Crystal record: RbH2SI (Pmma)

This crystal was built from RbH2SeI (Pmma; itself a constructed crystal) by replacing Se by S.

r2SCAN: meta-GGA DFT (our DFT code), gave the structure
HSE06: hybrid DFT (VASP), at the r2SCAN geometry
PBEsol: plane-wave DFT (our DFT code), relaxed for itself

Computing times, on virtual CPUs of a shared AMD EPYC server
Method | k-points | One run
r2SCAN (our DFT code) | 2×5×4 | 44 s on 1 CPU
PBEsol (our DFT code) | 2×5×4 | 24 s on 1 CPU
r2SCAN+D3(BJ)-ATM (our DFT code) | 2×5×4 | 27 s on 1 CPU
HISS (our DFT code) | 1×3×2 | 31 s on 1 CPU
HSE06 (VASP) | 1×3×2 | not given
HSE06+BSE (VASP) | 2×5×4 | not given
One run is the wall time to compute the 10-atom cell from scratch, at fixed geometry with those k-points, plus any analysis of its bands, orbitals and charges, which differs between methods. The time of a method with +BSE in its name includes its semilocal bands and screening, but not the run whose gap it borrows.

Spin-orbit coupling is left out of the properties listed below, though the crystal holds I. The formation energy's elemental references include the I2 molecule and the S8 molecule.

Property | Method and value
Band gap (eV) | r2SCAN gives 4.37, HSE06 gives 4.81, PBEsol gives 3.85
Formation energy (eV/atom) | r2SCAN gives −0.826, PBEsol gives −0.757
Volume per atom (Å³) | r2SCAN gives 33.31, PBEsol gives 31.17
Bulk modulus (GPa) | PBEsol gives 8
Harmonic-mean electron mass (m_e) | r2SCAN gives 0.428, PBEsol gives 0.390
Harmonic-mean hole mass (m_e) | r2SCAN gives 1.57, PBEsol gives 1.12

In r2SCAN the gap is nearly direct; the valence edge is mainly I p; the conduction edge is mainly Rb s. OFR2 in the program VASP has no result, as it failed a test of convergence. The machine-learned potential PET-OMAD-S+D3(BJ) has no result, as it relaxes the crystal to another structure. Excitons were added by the Bethe-Salpeter equation (HSE06+BSE, in VASP), on PBEsol bands moved rigidly to the gap of HSE06. In tests, such excitons' binding energies lay up to 35% above those of published calculations. The ions are held still. In a polar crystal their screening weakens the real binding, at times severalfold if it is well under 1 eV. The equation's k-mesh and limited bands can put its refractive index 5% off, or 10% near the absorption edge. HSE06's gap is often 1 to 3 eV too narrow in a wide-gap crystal, and about 1 eV in a thin film, which puts the excitons too low by as much, and an index up to 15% too high. In HSE06+BSE, the lowest direct exciton's binding energy is 1.48 eV and the mean refractive index at 589 nm is 1.89. The binding energy counts from the smallest direct gap, and that exciton is dark or weak.

At 0 K, r2SCAN finds a vibration that is very soft or unstable.

{"space_group": "Pmma (No. 51)", "abc_angstrom": [10.02, 5.194, 6.401], "angles": [90, 90, 90], "sites": [["H", "4k", 0.25, 0.1885, 0.4709], ["S", "2e", 0.25, 0, 0.6169], ["Rb", "2a", 0, 0, 0], ["I", "2f", 0.25, 0.5, 0.1118]]}

Rb has 4 I at 3.68 and 2 S at 3.51 Å.